Relaxed structures from a DFT study of As on Se's site at the intrinsic stacking fault on (111) in ZnSe (F-43m)

They can include metastable forms and reference structures, such as a clean host or a free molecule. Learned potentials proposed many of the starting structures, and made any amorphous part.

A guest at one site (AsSe95Zn96, charge -1), relaxed in r2SCAN:
192
Lattice="12.0207 -6.9402 0 0 13.8803 0 0 0 26.1967" pbc="T T T"
Se 6.017 -3.47 2.441
Se 10.025 -3.474 2.436
Se 4.022 -0.008 2.445
Se 8.018 -0.005 2.441
Se 2.004 3.488 2.445
Se 6.003 3.466 2.436
Se 10.011 3.47 2.441
Se 0.003 6.946 2.441
Se 4.005 6.947 2.441
Se 8.01 6.936 2.441
Se 12.006 6.932 2.446
Se 2.004 10.419 2.436
Zn 8.021 -4.629 3.244
Zn 10.023 -1.161 3.244
Zn 2.004 -1.136 3.24
Zn 0.017 2.304 3.24
Zn 3.99 2.304 3.24
Zn 8.007 2.311 3.244
Zn 6.005 5.779 3.244
Zn 0.002 9.261 3.244
Zn 4.006 9.262 3.244
Zn 6.008 -1.155 3.257
Zn 2.004 5.781 3.257
Zn 10.02 5.785 3.257
Se 8.017 -4.628 5.71
Se 2.004 -1.156 5.711
Se 6.017 -1.16 5.721
Se 10.02 -1.158 5.71
Se 0 2.314 5.711
Se 4.007 2.314 5.711
Se 8.011 2.312 5.71
Se 2.004 5.791 5.721
Se 6.008 5.783 5.71
Se 10.011 5.78 5.721
Se 0 9.257 5.71
Se 4.007 9.257 5.71
Zn 10.021 -5.784 6.523
Zn 4.006 -2.309 6.523
Zn 8.019 -2.316 6.525
Zn 2.004 1.157 6.522
Zn 6.007 1.156 6.523
Zn 10.017 1.157 6.518
Zn 0.003 4.625 6.523
Zn 4.005 4.625 6.523
Zn 8.009 4.624 6.526
Zn 2.004 8.103 6.525
Zn 6.011 8.097 6.518
Zn 0.001 11.571 6.523
Se 10.017 -5.783 8.984
Se 4.007 -2.313 8.984
Se 8.016 -2.314 8.985
Se 2.004 1.157 8.984
Se 6.011 1.157 8.984
Se 10.017 1.157 8.98
Se 0 4.628 8.984
Se 4.007 4.627 8.984
Se 8.012 4.626 8.985
Se 2.004 8.1 8.985
Se 6.011 8.097 8.98
Se 0 11.567 8.984
Zn 6.011 -3.47 9.803
Zn 10.019 -3.47 9.806
Zn 0 0.001 9.804
Zn 4.007 0.001 9.804
Zn 8.015 0.001 9.803
Zn 2.004 3.47 9.804
Zn 6.009 3.47 9.807
Zn 10.017 3.47 9.803
Zn 0 6.941 9.803
Zn 4.007 6.941 9.803
Zn 8.013 6.941 9.803
Zn 2.004 10.413 9.806
Se 6.01 -3.471 12.264
Se 10.017 -3.469 12.267
Se 0 0 12.265
Se 4.007 0 12.265
Se 8.015 0.001 12.264
Se 2.004 3.471 12.265
Se 6.011 3.471 12.267
Se 10.017 3.47 12.264
Se -0.001 6.941 12.264
Se 4.008 6.941 12.264
Se 8.013 6.941 12.264
Se 2.004 10.411 12.267
Zn 10.017 -5.784 13.093
Zn 4.008 -2.313 13.093
Zn 8.013 -2.312 13.092
Zn 2.004 1.157 13.094
Zn 6.011 1.157 13.093
Zn 10.017 1.157 13.095
Zn 0 4.628 13.093
Zn 4.007 4.628 13.093
Zn 8.015 4.628 13.092
Zn 2.004 8.096 13.092
Zn 6.01 8.097 13.095
Zn -0.001 11.567 13.093
Se 10.017 -5.782 15.548
Se 4.007 -2.313 15.548
Se 8.01 -2.311 15.547
Se 2.004 1.157 15.548
Se 6.011 1.158 15.548
Se -0.001 4.627 15.548
Se 4.008 4.627 15.548
Se 8.018 4.629 15.547
Se 2.004 8.093 15.547
Se 0 11.567 15.548
Se 10.017 1.157 15.551
Se 6.01 8.097 15.551
Zn 6.009 -3.469 16.379
Zn 10.014 -3.468 16.371
Zn 0 0 16.376
Zn 4.007 0 16.376
Zn 8.013 0.001 16.379
Zn 2.004 3.471 16.376
Zn 6.014 3.473 16.371
Zn 10.019 3.471 16.378
Zn 0 6.939 16.378
Zn 4.007 6.939 16.379
Zn 8.015 6.942 16.378
Zn 2.004 10.407 16.371
Se 6.008 -3.468 18.825
Se 10.011 -3.466 18.814
Se 0.001 0.001 18.819
Se 4.006 0.001 18.819
Se 8.011 0.002 18.825
Se 2.004 3.469 18.819
Se 6.017 3.474 18.814
Se 10.02 3.472 18.825
Se 0 6.938 18.825
Se 4.007 6.938 18.825
Se 8.017 6.942 18.825
Se 2.003 10.403 18.814
Zn 12.014 -4.622 19.649
Zn 4.014 2.318 19.65
Zn 2.004 12.716 19.649
Zn 8.013 -4.623 19.651
Zn 6.005 -1.153 19.656
Zn 10.014 -1.157 19.651
Zn 8.015 2.317 19.651
Zn 2.004 5.777 19.656
Zn 6.013 5.783 19.651
Zn 10.023 5.787 19.656
Zn 0.002 9.252 19.651
Zn 4.005 9.252 19.651
Se 8.014 -4.625 22.096
Se 2.004 -1.155 22.077
Se 6.004 -1.152 22.1
Se 10.016 -1.157 22.096
Se 0.001 2.313 22.077
Se 4.005 2.313 22.078
Se 8.014 2.316 22.096
Se 2.004 5.776 22.1
Se 6.012 5.783 22.096
Se 10.024 5.788 22.1
Se 0.001 9.253 22.096
Se 4.006 9.253 22.095
Zn 10.031 -5.771 22.927
Zn 8.007 -2.309 22.917
Zn 12.018 -2.331 22.927
Zn 5.997 1.169 22.927
Zn 10.017 1.157 22.915
Zn 4.011 4.61 22.927
Zn 8.021 4.631 22.917
Zn 2.004 8.09 22.917
Zn 6.01 8.097 22.915
Zn 0.017 11.573 22.928
Zn 3.99 11.573 22.928
Zn 2.003 1.157 23.011
Se 4.022 -2.318 25.373
Se 8.019 -2.316 25.368
Se 6.022 1.147 25.373
As 2.004 1.157 25.368
Se 10.018 1.157 25.365
Se 0.003 4.642 25.373
Se 4.004 4.642 25.373
Se 8.009 4.625 25.368
Se 12.006 4.623 25.373
Se 2.004 8.103 25.368
Se 6.011 8.098 25.365
Se 10.007 8.087 25.373
Zn 0.078 0.045 26.149
Zn 3.93 0.046 26.147
Zn 2.004 3.381 26.147
Zn 6.01 -3.47 26.173
Zn 10.033 -3.479 26.164
Zn 8.015 0.001 26.174
Zn 5.995 3.462 26.164
Zn 10.018 3.47 26.173
Zn -0.001 6.941 26.173
Zn 4.008 6.941 26.174
Zn 8.014 6.942 26.173
Zn 2.004 10.428 26.164
